Relaxed structures from a DFT study of P on Si's site in Si3N4 (P63/m)

They can include metastable forms, forms that only their symmetry keeps from distorting, and reference structures, such as a clean host or a free molecule. Many lattices were held, and may come from another functional. Learned potentials proposed many of the starting structures, and made any amorphous part.

A supercell with the defect (48 N, 1 P and 35 Si atoms, charge +1), relaxed in HSE06:
84
Lattice="3.8027 -6.5865 -5.8122 3.8027 6.5865 -5.8122 7.6055 0 5.8122" pbc="T T T"
N 6.196 -1.945 -9.373
N 10.004 -0.2 -9.447
N 6.589 2.157 -9.441
P 5.387 -1.507 -7.991
Si 10.04 -1.143 -7.994
Si 7.4 2.672 -7.992
Si 7.827 -2.678 -6.556
N 6.198 -1.945 -6.61
N 10.006 -0.198 -6.542
Si 5.183 1.152 -6.521
Si 9.822 1.528 -6.539
N 6.587 2.158 -6.546
N 5.184 -4.606 -5.086
Si 3.594 -3.919 -5.083
N 3.797 -2.201 -5.096
N 8.597 -2.152 -5.101
N 11.393 -2.194 -5.068
Si 5.373 -1.517 -5.082
Si 12.973 -1.517 -5.088
Si 10.015 -1.145 -5.094
N 5.209 0.201 -5.082
N 12.829 0.203 -5.09
N 8.983 1.973 -5.086
Si 7.395 2.671 -5.088
N 4.797 4.427 -5.071
N 7.6 4.387 -5.093
Si 6.223 5.434 -5.083
Si 12.789 1.152 -3.651
Si 6.021 -5.061 -3.631
N 7.614 -4.388 -3.633
N 10.392 -4.392 -3.628
Si 7.821 -2.675 -3.637
N 6.232 -1.972 -3.648
N 2.394 -0.208 -3.633
N 10.008 -0.202 -3.636
Si 5.18 1.158 -3.626
Si 9.814 1.527 -3.632
N 3.794 2.204 -3.636
N 6.581 2.178 -3.636
N 11.415 2.185 -3.618
Si 4.024 3.91 -3.617
N 10.032 4.604 -3.632
N 5.184 -4.61 -2.18
Si 11.214 -3.924 -2.18
N 3.801 -2.2 -2.187
N 8.653 -2.181 -2.184
N 11.473 -2.16 -2.178
Si 5.393 -1.522 -2.184
Si 2.421 -1.158 -2.178
Si 10.024 -1.129 -2.182
N 12.819 0.145 -2.179
N 5.204 0.206 -2.179
N 8.977 1.97 -2.178
Si 7.391 2.676 -2.182
N 4.824 4.425 -2.18
N 7.605 4.391 -2.175
Si 9.199 5.06 -2.178
Si 8.992 -5.428 -0.736
N 7.614 -4.389 -0.725
N 10.395 -4.396 -0.733
Si 7.823 -2.674 -0.727
N 6.237 -1.97 -0.735
N 2.392 -0.208 -0.726
N 10.008 -0.203 -0.725
Si 5.181 1.153 -0.723
Si 2.21 1.512 -0.723
Si 9.813 1.525 -0.727
N 3.796 2.203 -0.729
N 6.579 2.182 -0.728
N 11.414 2.186 -0.736
Si 11.618 3.91 -0.722
N 10.025 4.601 -0.708
N 8.625 -2.179 0.731
Si 5.395 -1.525 0.723
Si 10.02 -1.156 0.729
N 5.217 0.205 0.73
N 8.982 1.98 0.728
Si 7.391 2.673 0.722
Si 7.818 -2.677 2.185
Si 5.189 1.154 2.182
Si 9.813 1.512 2.178
N 8.621 -2.177 3.641
N 5.225 0.202 3.634
N 8.988 1.972 3.633

A supercell with the defect (48 N, 1 P and 35 Si atoms, charge +1), relaxed in PBEsol:
84
Lattice="3.8027 -6.5865 -5.8122 3.8027 6.5865 -5.8122 7.6055 0 5.8122" pbc="T T T"
N 6.204 -1.959 -9.373
N 10.01 -0.186 -9.446
N 6.577 2.153 -9.439
P 5.391 -1.52 -7.991
Si 10.049 -1.13 -7.993
Si 7.385 2.674 -7.992
Si 7.841 -2.679 -6.556
N 6.207 -1.956 -6.609
N 10.013 -0.185 -6.541
Si 5.174 1.14 -6.523
Si 9.816 1.542 -6.54
N 6.574 2.155 -6.545
N 5.176 -4.593 -5.086
Si 3.578 -3.918 -5.081
N 3.797 -2.201 -5.095
N 11.393 -2.195 -5.066
N 8.609 -2.146 -5.102
Si 5.381 -1.533 -5.082
Si 12.981 -1.534 -5.087
Si 10.024 -1.132 -5.093
N 5.206 0.188 -5.084
N 12.828 0.188 -5.091
N 8.974 1.983 -5.087
Si 7.38 2.673 -5.088
N 4.809 4.433 -5.072
N 7.6 4.388 -5.092
Si 6.232 5.447 -5.082
Si 12.78 1.139 -3.651
Si 6.015 -5.046 -3.632
N 7.615 -4.388 -3.633
N 10.376 -4.394 -3.627
Si 7.837 -2.677 -3.637
N 6.242 -1.982 -3.647
N 2.399 -0.195 -3.632
N 10.016 -0.188 -3.635
Si 5.17 1.146 -3.628
Si 9.808 1.541 -3.633
N 3.793 2.204 -3.638
N 6.566 2.177 -3.636
N 11.415 2.186 -3.619
Si 4.038 3.909 -3.617
N 10.04 4.592 -3.631
N 5.176 -4.599 -2.18
Si 11.196 -3.921 -2.18
N 3.802 -2.199 -2.186
N 8.668 -2.18 -2.185
N 11.47 -2.162 -2.176
Si 5.399 -1.536 -2.184
Si 2.431 -1.145 -2.177
Si 10.033 -1.117 -2.18
N 12.815 0.135 -2.181
N 5.199 0.193 -2.18
N 8.967 1.979 -2.179
Si 7.375 2.677 -2.181
N 4.836 4.43 -2.181
N 7.605 4.391 -2.173
Si 9.205 5.044 -2.176
Si 8.984 -5.442 -0.736
N 7.615 -4.39 -0.726
N 10.38 -4.399 -0.731
Si 7.839 -2.676 -0.727
N 6.247 -1.979 -0.734
N 2.397 -0.195 -0.725
N 10.015 -0.19 -0.723
Si 5.17 1.141 -0.724
Si 2.203 1.526 -0.724
Si 9.807 1.539 -0.727
N 3.795 2.204 -0.73
N 6.564 2.18 -0.727
N 11.414 2.187 -0.738
Si 11.634 3.908 -0.723
N 10.033 4.587 -0.707
N 8.638 -2.177 0.73
Si 5.401 -1.539 0.724
Si 10.03 -1.144 0.73
N 5.213 0.192 0.728
N 8.973 1.99 0.727
Si 7.375 2.674 0.723
Si 7.833 -2.679 2.184
Si 5.18 1.14 2.181
Si 9.806 1.526 2.178
N 8.635 -2.173 3.639
N 5.223 0.187 3.633
N 8.978 1.983 3.632

A supercell with the defect (48 N, 1 P and 35 Si atoms, charge +1), relaxed in RPBE:
84
Lattice="3.8027 -6.5865 -5.8122 3.8027 6.5865 -5.8122 7.6055 0 5.8122" pbc="T T T"
N 6.206 -1.955 -9.377
N 10.005 -0.188 -9.446
N 6.581 2.15 -9.439
P 5.391 -1.517 -7.991
Si 10.046 -1.132 -7.993
Si 7.388 2.673 -7.992
Si 7.84 -2.678 -6.556
N 6.209 -1.952 -6.606
N 10.008 -0.187 -6.541
Si 5.176 1.142 -6.522
Si 9.816 1.539 -6.54
N 6.579 2.153 -6.545
N 5.176 -4.598 -5.086
Si 3.581 -3.919 -5.082
N 3.797 -2.201 -5.095
N 11.393 -2.195 -5.067
N 8.604 -2.143 -5.101
Si 5.381 -1.529 -5.081
Si 12.98 -1.531 -5.088
Si 10.021 -1.134 -5.093
N 5.21 0.19 -5.083
N 12.832 0.191 -5.091
N 8.974 1.978 -5.086
Si 7.383 2.671 -5.087
N 4.805 4.436 -5.073
N 7.6 4.388 -5.092
Si 6.229 5.445 -5.082
Si 12.783 1.142 -3.652
Si 6.015 -5.049 -3.632
N 7.615 -4.388 -3.633
N 10.38 -4.396 -3.628
Si 7.834 -2.675 -3.637
N 6.242 -1.977 -3.646
N 2.395 -0.197 -3.632
N 10.011 -0.19 -3.635
Si 5.174 1.147 -3.627
Si 9.808 1.538 -3.633
N 3.794 2.203 -3.638
N 6.57 2.174 -3.635
N 11.415 2.186 -3.619
Si 4.037 3.91 -3.618
N 10.04 4.597 -3.631
N 5.175 -4.604 -2.18
Si 11.199 -3.924 -2.18
N 3.801 -2.199 -2.186
N 8.663 -2.178 -2.184
N 11.467 -2.163 -2.176
Si 5.399 -1.533 -2.184
Si 2.428 -1.146 -2.177
Si 10.029 -1.118 -2.181
N 12.819 0.14 -2.181
N 5.204 0.195 -2.18
N 8.967 1.974 -2.179
Si 7.378 2.676 -2.181
N 4.832 4.433 -2.181
N 7.605 4.391 -2.174
Si 9.205 5.048 -2.177
Si 8.987 -5.44 -0.736
N 7.615 -4.39 -0.725
N 10.384 -4.401 -0.731
Si 7.836 -2.674 -0.727
N 6.247 -1.975 -0.734
N 2.393 -0.197 -0.725
N 10.01 -0.192 -0.723
Si 5.174 1.143 -0.724
Si 2.203 1.523 -0.723
Si 9.807 1.536 -0.727
N 3.796 2.203 -0.73
N 6.569 2.178 -0.727
N 11.414 2.187 -0.738
Si 11.631 3.91 -0.723
N 10.033 4.592 -0.708
N 8.634 -2.174 0.73
Si 5.401 -1.536 0.724
Si 10.027 -1.145 0.73
N 5.218 0.194 0.728
N 8.973 1.985 0.727
Si 7.378 2.673 0.723
Si 7.83 -2.677 2.184
Si 5.183 1.142 2.181
Si 9.807 1.523 2.178
N 8.631 -2.17 3.639
N 5.228 0.19 3.633
N 8.978 1.978 3.633
